Relaxed structures from a DFT study of HfF4 adsorbed on amorphous Al2O3 with 7.2 OH per nm²

They can include metastable forms and reference structures, such as a clean host or a free molecule. Learned potentials proposed many of the starting structures, and made any amorphous part.

A slab (Al36F4H14HfO61), relaxed in r2SCAN+rVV10 with the first 52 atoms held:
116
Lattice="10.3634 0 0 -0.0736 10.699 0 0 0 33" pbc="T T F"
H 0.559 4.656 5
H 9.607 0.713 5.199
H 5.632 10.403 5.731
O 0.467 5.129 5.829
O 9.748 10.666 5.761
H 9.216 6.821 6.071
O 5.081 10.394 6.52
H 5.85 3.325 6.611
H 1.074 0.032 6.696
O 8.667 6.339 6.703
O 9.895 2.857 6.856
O 7.309 9.059 6.923
O 7.394 1.112 7.008
O 5.21 2.731 7.013
O 2.407 3.369 7.13
Al 9.449 4.684 7.081
Al 1.776 5.05 7.104
O 2.843 6.349 7.106
Al 8.641 10.293 7.097
O 1.708 0.529 7.281
Al 1.059 2.227 7.485
Al 5.694 1.061 7.626
O 7.882 4.029 7.639
O 9.609 8.793 7.656
Al 5.698 9.097 7.78
Al 8.473 2.212 7.85
Al 8.071 7.673 7.858
O 3.776 9.044 8.201
Al 3.864 3.176 8.336
O 0.419 4.942 8.326
O 9.387 0.712 8.424
Al 3.141 7.388 8.432
O 4.031 1.361 8.509
O 6.329 7.542 8.528
Al 2.936 10.63 8.5
O 5.972 10.427 8.972
Al 6.879 4.149 9.114
O 0.801 2.328 9.245
O 5.134 4.168 9.174
Al 10.305 8.272 9.16
O 1.593 7.613 9.329
O 9.011 7.104 9.36
O 7.605 2.534 9.503
O 2.728 4.054 9.619
Al 0.226 0.58 9.739
O 4.096 6.629 9.674
Al 0.954 4.024 9.782
O 1.936 10.629 9.955
O 7.274 5.504 10.122
Al 5.875 6.843 10.183
O 9.971 9.604 10.252
Al 4.009 4.947 10.604
Al 5.893 10.131 10.646
Al 8.886 5.935 10.713
O 10.034 4.532 10.928
Al 8.036 1.823 11.093
Al 2.007 7.261 11.071
O 9.741 1.296 11.215
O 6.373 8.455 11.203
O 4.393 10.551 11.506
O 6.877 0.588 11.575
O 2.487 5.639 11.577
O 5.235 5.973 11.614
O 0.279 7.422 11.629
Al 2.56 10.383 11.681
O 4.523 3.57 11.777
Al 10.107 9.129 11.896
O 2.761 8.523 12.049
O 2.306 1.434 12.322
O 7.716 3.104 12.271
O 8.594 5.912 12.521
O 0.908 10.219 12.516
Al 0.402 1.203 12.722
Al 3.534 2.538 12.788
Al 6.043 3.331 12.782
Al 9.616 4.327 12.79
Al 7.079 8.478 12.883
O 8.829 8.597 12.95
Al 5.372 0.216 13.054
Al 2.242 5.397 13.324
Al 5.144 6.137 13.317
O 0.127 2.858 13.356
Al 9.965 6.998 13.365
O 5.092 1.906 13.492
O 0.531 5.463 13.457
O 2.61 3.707 13.799
O 6.487 7.145 13.847
O 6.658 9.984 13.777
H 1.688 3.342 13.928
O 6.021 4.692 13.888
O 3.506 6.543 13.87
Al 2.859 8.323 13.927
O 3.921 9.975 13.909
O 9.505 0.76 14.017
O 1.015 7.978 14.119
Al 7.532 5.649 14.356
O 8.723 4.223 14.495
Al 9.235 2.454 14.708
Al 8.085 10.563 14.706
O 9.003 6.76 14.917
H 3.927 10.003 14.886
H 0.884 8.141 15.064
O 7.691 1.534 15.33
H 8.757 7.615 15.366
O 3.016 8.608 15.669
O 8.47 9.265 15.782
H 7.008 1.854 15.923
F 7.336 5.456 16.14
O 10.066 2.923 16.198
F 1.005 5.37 16.185
H 2.975 7.888 16.299
Hf 9.476 5.117 16.526
H 8.639 9.287 16.725
H 10.085 2.436 17.024
F 9.477 6.793 17.491
F 9.017 4.226 18.163

A slab (Al36F4H14HfO61), relaxed in r2SCAN+rVV10 with the first 52 atoms held:
116
Lattice="10.3634 0 0 -0.0736 10.699 0 0 0 33" pbc="T T F"
H 0.559 4.656 5
H 9.607 0.713 5.199
H 5.632 10.403 5.731
O 0.467 5.129 5.829
O 9.748 10.666 5.761
H 9.216 6.821 6.071
O 5.081 10.394 6.52
H 5.85 3.325 6.611
H 1.074 0.032 6.696
O 8.667 6.339 6.703
O 9.895 2.857 6.856
O 7.309 9.059 6.923
O 7.394 1.112 7.008
O 5.21 2.731 7.013
O 2.407 3.369 7.13
Al 9.449 4.684 7.081
Al 1.776 5.05 7.104
O 2.843 6.349 7.106
Al 8.641 10.293 7.097
O 1.708 0.529 7.281
Al 1.059 2.227 7.485
Al 5.694 1.061 7.626
O 7.882 4.029 7.639
O 9.609 8.793 7.656
Al 5.698 9.097 7.78
Al 8.473 2.212 7.85
Al 8.071 7.673 7.858
O 3.776 9.044 8.201
Al 3.864 3.176 8.336
O 0.419 4.942 8.326
O 9.387 0.712 8.424
Al 3.141 7.388 8.432
O 4.031 1.361 8.509
O 6.329 7.542 8.528
Al 2.936 10.63 8.5
O 5.972 10.427 8.972
Al 6.879 4.149 9.114
O 0.801 2.328 9.245
O 5.134 4.168 9.174
Al 10.305 8.272 9.16
O 1.593 7.613 9.329
O 9.011 7.104 9.36
O 7.605 2.534 9.503
O 2.728 4.054 9.619
Al 0.226 0.58 9.739
O 4.096 6.629 9.674
Al 0.954 4.024 9.782
O 1.936 10.629 9.955
O 7.274 5.504 10.122
Al 5.875 6.843 10.183
O 9.971 9.604 10.252
Al 4.009 4.947 10.604
Al 5.894 10.13 10.646
Al 8.886 5.935 10.713
O 10.034 4.532 10.928
Al 8.037 1.823 11.094
Al 2.007 7.261 11.072
O 9.741 1.297 11.215
O 6.373 8.454 11.203
O 4.393 10.55 11.506
O 6.878 0.588 11.574
O 2.486 5.638 11.577
O 5.236 5.973 11.614
O 0.279 7.423 11.629
Al 2.56 10.383 11.682
O 4.523 3.57 11.777
Al 10.107 9.129 11.897
O 2.761 8.523 12.05
O 2.306 1.434 12.322
O 7.716 3.104 12.272
O 8.595 5.913 12.521
O 0.907 10.219 12.516
Al 0.402 1.203 12.722
Al 3.534 2.538 12.788
Al 6.043 3.33 12.783
Al 9.615 4.327 12.79
Al 7.078 8.477 12.883
O 8.829 8.598 12.951
Al 5.371 0.216 13.055
Al 2.242 5.396 13.324
Al 5.144 6.136 13.318
O 0.128 2.858 13.357
Al 9.964 6.998 13.365
O 5.092 1.905 13.493
O 0.531 5.463 13.456
O 2.609 3.706 13.798
O 6.486 7.144 13.848
O 6.656 9.982 13.776
H 1.686 3.341 13.925
O 6.021 4.691 13.89
O 3.506 6.541 13.87
Al 2.859 8.322 13.929
O 3.916 9.977 13.909
O 9.504 0.76 14.016
O 1.015 7.977 14.12
Al 7.532 5.649 14.358
O 8.723 4.223 14.494
Al 9.232 2.454 14.707
Al 8.084 10.563 14.704
O 9.004 6.76 14.917
H 3.92 10.014 14.885
H 0.879 8.143 15.064
O 7.686 1.534 15.325
H 8.759 7.616 15.368
O 3.023 8.602 15.67
O 8.474 9.268 15.78
H 6.997 1.855 15.91
F 7.339 5.455 16.142
O 10.06 2.922 16.2
F 1.009 5.365 16.18
H 2.963 7.886 16.302
Hf 9.48 5.118 16.526
H 8.626 9.29 16.726
H 10.072 2.438 17.027
F 9.485 6.795 17.489
F 9.028 4.231 18.167

A slab (Al36F4H14HfO61), relaxed in r2SCAN+rVV10 with the first 52 atoms held:
116
Lattice="10.3634 0 0 -0.0736 10.699 0 0 0 33" pbc="T T F"
H 0.559 4.656 5
H 9.607 0.713 5.199
H 5.632 10.403 5.731
O 0.467 5.129 5.829
O 9.748 10.666 5.761
H 9.216 6.821 6.071
O 5.081 10.394 6.52
H 5.85 3.325 6.611
H 1.074 0.032 6.696
O 8.667 6.339 6.703
O 9.895 2.857 6.856
O 7.309 9.059 6.923
O 7.394 1.112 7.008
O 5.21 2.731 7.013
O 2.407 3.369 7.13
Al 9.449 4.684 7.081
Al 1.776 5.05 7.104
O 2.843 6.349 7.106
Al 8.641 10.293 7.097
O 1.708 0.529 7.281
Al 1.059 2.227 7.485
Al 5.694 1.061 7.626
O 7.882 4.029 7.639
O 9.609 8.793 7.656
Al 5.698 9.097 7.78
Al 8.473 2.212 7.85
Al 8.071 7.673 7.858
O 3.776 9.044 8.201
Al 3.864 3.176 8.336
O 0.419 4.942 8.326
O 9.387 0.712 8.424
Al 3.141 7.388 8.432
O 4.031 1.361 8.509
O 6.329 7.542 8.528
Al 2.936 10.63 8.5
O 5.972 10.427 8.972
Al 6.879 4.149 9.114
O 0.801 2.328 9.245
O 5.134 4.168 9.174
Al 10.305 8.272 9.16
O 1.593 7.613 9.329
O 9.011 7.104 9.36
O 7.605 2.534 9.503
O 2.728 4.054 9.619
Al 0.226 0.58 9.739
O 4.096 6.629 9.674
Al 0.954 4.024 9.782
O 1.936 10.629 9.955
O 7.274 5.504 10.122
Al 5.875 6.843 10.183
O 9.971 9.604 10.252
Al 4.009 4.947 10.604
Al 5.92 10.128 10.646
Al 8.877 5.952 10.706
O 10.008 4.569 10.89
Al 8.054 1.823 11.078
Al 2.019 7.256 11.074
O 9.739 1.261 11.229
O 6.415 8.448 11.196
O 4.428 10.519 11.514
O 6.9 0.596 11.57
O 2.48 5.638 11.585
O 5.235 5.984 11.617
O 0.277 7.417 11.635
O 4.56 3.546 11.746
Al 2.59 10.385 11.684
Al 10.124 9.126 11.892
O 2.759 8.532 12.044
O 7.762 3.153 12.21
O 2.393 1.382 12.377
O 8.599 5.933 12.543
O 0.901 10.221 12.535
Al 0.451 1.206 12.715
Al 6.072 3.329 12.743
Al 9.557 4.285 12.725
Al 3.559 2.579 12.852
Al 7.099 8.469 12.876
O 0.375 2.956 12.973
O 8.857 8.65 12.996
Al 5.409 0.219 13.055
Al 2.272 5.345 13.345
Al 5.153 6.126 13.323
H 1.245 3.288 13.353
Al 10.026 6.979 13.362
O 5.156 1.908 13.491
O 0.526 5.424 13.506
O 2.676 3.729 13.813
O 6.516 7.138 13.849
O 6.724 9.988 13.758
O 6.058 4.686 13.863
O 3.523 6.555 13.866
Al 2.893 8.314 13.925
O 4.007 9.92 13.926
O 9.573 0.997 14.099
O 1.046 7.978 14.1
Al 7.553 5.631 14.313
O 8.736 4.122 14.412
Al 8.222 10.518 14.605
H 4.017 9.947 14.901
O 9.104 6.743 14.952
H 0.934 8.126 15.049
Al 9.12 2.465 15.175
H 1.188 3.254 15.369
H 8.849 7.632 15.36
O 7.708 1.298 15.498
O 3.003 8.6 15.678
O 8.695 9.233 15.701
O 0.338 3.184 15.827
F 7.459 5.488 16.089
H 7.046 1.466 16.17
Hf 9.655 5.037 16.285
F 1.055 5.84 16.265
H 2.932 7.861 16.283
H 8.715 9.398 16.646
F 8.611 3.235 16.771
F 9.388 5.548 18.086
